Relaxed surfaces of GdIr3B2 (P6/mmm)

Miller indices refer to the conventional cell with roughly a = 5.5 Å, c = 3.1 Å. A slab's termination, or an adsorbate's site, needn't be the most stable one. Unless it was free, the lattice is the bulk crystal's, which may come from another functional.

A (0001) slab (12 B, 6 Gd and 18 Ir atoms, net moment 42.3 μB), relaxed in RPBE:
36
Lattice="5.5112 0 0 0 9.5456 0 0 0 24.8606" pbc="T T F"
Gd 2.756 4.773 7.709
B 0 2.983 8.03
B 0 6.563 8.03
Ir 0 4.773 9.08
Ir 2.756 0 9.395
Ir 1.435 2.462 9.377
Ir 4.076 2.462 9.377
Ir 1.435 7.083 9.377
Ir 4.076 7.083 9.377
Gd 0 0 10.537
B 0 3.105 10.834
B 0 6.441 10.834
B 2.756 1.413 10.911
B 2.756 8.133 10.911
Gd 2.756 4.773 10.95
Ir 0 4.773 12.229
Ir 1.378 2.386 12.43
Ir 4.133 2.386 12.43
Ir 1.378 7.159 12.43
Ir 4.133 7.159 12.43
Ir 2.756 0 12.632
Gd 0 0 13.91
B 0 3.36 13.95
B 0 6.185 13.95
B 2.756 1.668 14.026
B 2.756 7.878 14.026
Gd 2.756 4.773 14.324
Ir 1.32 2.31 15.483
Ir 4.191 2.31 15.483
Ir 0 4.773 15.466
Ir 1.32 7.235 15.483
Ir 4.191 7.235 15.483
Ir 2.756 0 15.781
B 2.756 1.79 16.831
B 2.756 7.756 16.831
Gd 0 0 17.152

A (0001) slab with H added as an adsorbate (24 B, 12 Gd, 1 H and 36 Ir atoms, net moment 84.4 μB), relaxed in RPBE with the first 42 atoms held:
73
Lattice="5.5112 9.5456 0 -5.5112 9.5456 0 0 0 24.8606" pbc="T T F"
Gd -2.756 4.773 6.459
Gd 2.756 4.773 6.459
B 0 2.983 6.78
B 0 6.563 6.78
B 0 12.529 6.78
B 0 16.108 6.78
Ir 0 4.773 7.83
Ir 0 14.318 7.83
Ir -4.076 7.083 8.127
Ir -1.435 7.083 8.127
Ir 1.435 7.083 8.127
Ir 4.076 7.083 8.127
Ir -2.756 9.546 8.145
Ir 2.756 9.546 8.145
Ir -4.076 12.008 8.127
Ir -1.435 12.008 8.127
Ir 1.435 12.008 8.127
Ir 4.076 12.008 8.127
Gd 0 0 9.287
Gd 0 9.546 9.287
B 0 3.105 9.584
B 0 6.441 9.584
B 0 12.651 9.584
B 0 15.986 9.584
Gd -2.756 4.773 9.7
Gd 2.756 4.773 9.7
B -2.756 8.133 9.661
B 2.756 8.133 9.661
B -2.756 10.958 9.661
B 2.756 10.958 9.661
Ir 0 4.773 10.979
Ir 0 14.318 10.979
Ir -1.378 2.386 11.18
Ir 1.378 2.386 11.18
Ir -4.133 7.159 11.18
Ir -1.378 7.159 11.18
Ir 1.378 7.159 11.18
Ir 4.133 7.159 11.18
Ir -1.378 11.932 11.18
Ir 1.378 11.932 11.18
Ir -2.756 9.546 11.382
Ir 2.756 9.546 11.382
B 0.032 3.288 12.699
B -0.008 6.228 12.685
Gd -5.497 9.562 12.672
Gd -0.014 9.562 12.672
B -0.032 12.834 12.699
B 0.008 15.773 12.685
B -2.756 7.892 12.778
B 2.756 7.884 12.779
B -2.756 11.219 12.807
B 2.756 11.207 12.781
Gd -2.756 4.773 13.067
Gd -2.756 14.288 13.073
Ir 0.011 4.758 14.148
Ir -0.011 14.304 14.148
Ir -1.316 2.31 14.233
Ir -1.327 7.241 14.228
Ir 1.32 7.228 14.221
Ir 1.316 11.855 14.233
Ir -1.32 16.774 14.221
Ir 1.327 16.787 14.228
Ir -4.172 11.829 14.285
Ir -1.339 11.829 14.285
Ir 2.756 9.539 14.54
Ir -2.756 9.564 14.573
B 2.756 7.745 15.57
B -2.756 7.779 15.588
B 2.756 11.326 15.579
B -2.756 11.34 15.816
Gd -5.494 9.554 15.914
Gd -0.017 9.554 15.914
H -2.756 11.514 17.024
